Relaxed structures from a DFT study of C2 adsorbed on Ru/Si-terminated CsCl-type RuSi(110)

They can include metastable forms and reference structures, such as a clean host or a free molecule. Learned potentials proposed many of the starting structures, and made any amorphous part.

A slab (C2Ru32Si32), relaxed in rev-vdW-DF2 with the first 32 atoms held:
66
Lattice="10.1525 0 0 -3.3842 9.5719 0 0 0 20" pbc="T T F"
Ru 0.846 1.196 6
Si 3.384 1.196 6
Ru 5.922 1.196 6
Si 8.46 1.196 6
Si 0 3.59 6
Ru 2.538 3.59 6
Si 5.076 3.59 6
Ru 7.614 3.59 6
Ru -0.846 5.982 6
Si 1.692 5.982 6
Ru 4.23 5.982 6
Si 6.768 5.982 6
Si -1.692 8.375 6
Ru 0.846 8.375 6
Si 3.384 8.375 6
Ru 5.922 8.375 6
Si 0 0 8.072
Ru 2.538 0 8.072
Si 5.076 0 8.072
Ru 7.614 0 8.072
Ru -0.846 2.393 8.072
Si 1.692 2.393 8.072
Ru 4.23 2.393 8.072
Si 6.768 2.393 8.072
Si -1.692 4.786 8.072
Ru 0.846 4.786 8.072
Si 3.384 4.786 8.072
Ru 5.922 4.786 8.072
Ru -2.538 7.179 8.072
Si 0 7.179 8.072
Ru 2.538 7.179 8.072
Si 5.076 7.179 8.072
Ru 0.85 1.209 10.098
Ru 5.918 1.184 10.099
Ru 2.528 3.582 10.098
Si 5.061 3.568 10.133
Ru 7.605 3.571 10.074
Ru -0.832 5.998 10.074
Ru 4.216 5.968 10.075
Si -1.677 8.397 10.133
Ru 0.856 8.384 10.098
Ru 5.933 8.394 10.075
Si 3.384 1.196 10.195
Si 8.461 1.196 10.186
Si -0.017 3.601 10.206
Si 1.692 5.982 10.187
Si 6.769 5.982 10.162
Si 3.401 8.364 10.205
Ru 4.253 2.425 12.115
Ru 5.944 4.817 12.116
Ru 7.594 7.147 12.117
Ru -0.869 9.54 12.115
Si 5.063 0.01 12.208
Ru 7.609 0.012 12.156
Ru -0.841 2.381 12.156
Si 1.706 2.383 12.209
Ru 0.86 4.784 12.156
Ru 2.524 7.18 12.156
Si 6.809 2.452 12.27
Si 3.426 4.844 12.27
Si -0.042 7.12 12.271
Si 6.727 9.513 12.271
Si -1.538 4.677 12.747
Si 4.922 7.287 12.744
C 7.313 5.595 13.678
C 6.222 6.371 13.677

A slab (C2Ru32Si32), relaxed in rev-vdW-DF2 with the first 32 atoms held:
66
Lattice="10.1525 0 0 -3.3842 9.5719 0 0 0 20" pbc="T T F"
Ru 0.846 1.196 6
Si 3.384 1.196 6
Ru 5.922 1.196 6
Si 8.46 1.196 6
Si 0 3.59 6
Ru 2.538 3.59 6
Si 5.076 3.59 6
Ru 7.614 3.59 6
Ru -0.846 5.982 6
Si 1.692 5.982 6
Ru 4.23 5.982 6
Si 6.768 5.982 6
Si -1.692 8.375 6
Ru 0.846 8.375 6
Si 3.384 8.375 6
Ru 5.922 8.375 6
Si 0 0 8.072
Ru 2.538 0 8.072
Si 5.076 0 8.072
Ru 7.614 0 8.072
Ru -0.846 2.393 8.072
Si 1.692 2.393 8.072
Ru 4.23 2.393 8.072
Si 6.768 2.393 8.072
Si -1.692 4.786 8.072
Ru 0.846 4.786 8.072
Si 3.384 4.786 8.072
Ru 5.922 4.786 8.072
Ru -2.538 7.179 8.072
Si 0 7.179 8.072
Ru 2.538 7.179 8.072
Si 5.076 7.179 8.072
Ru 5.922 1.197 10.106
Ru 2.535 3.586 10.068
Ru 7.62 3.586 10.088
Ru -0.846 5.983 10.106
Ru 4.23 5.982 10.085
Ru 0.84 8.38 10.088
Ru 5.925 8.379 10.068
Ru 0.846 1.196 10.181
Si 3.403 1.182 10.197
Si 8.441 1.211 10.197
Si -0.02 3.603 10.197
Si 5.071 3.598 10.174
Si 1.702 5.98 10.174
Si 6.759 5.985 10.174
Si -1.672 8.362 10.197
Si 3.39 8.367 10.174
Ru 4.215 2.425 12.124
Ru 0.881 4.782 12.124
Ru 5.921 4.787 12.119
Ru 2.54 7.177 12.119
Ru 7.579 7.182 12.124
Ru 4.245 9.539 12.123
Si 1.733 2.451 12.194
Ru 9.217 2.456 12.21
Ru -0.756 9.508 12.21
Si 6.727 9.514 12.194
Si 5.103 0.006 12.272
Si 6.741 2.386 12.272
Si -1.695 4.813 12.272
Si 3.415 4.83 12.311
Si 5.045 7.135 12.311
Si 0.003 7.151 12.272
C 1.378 0.82 13.568
C 0.314 1.573 13.568
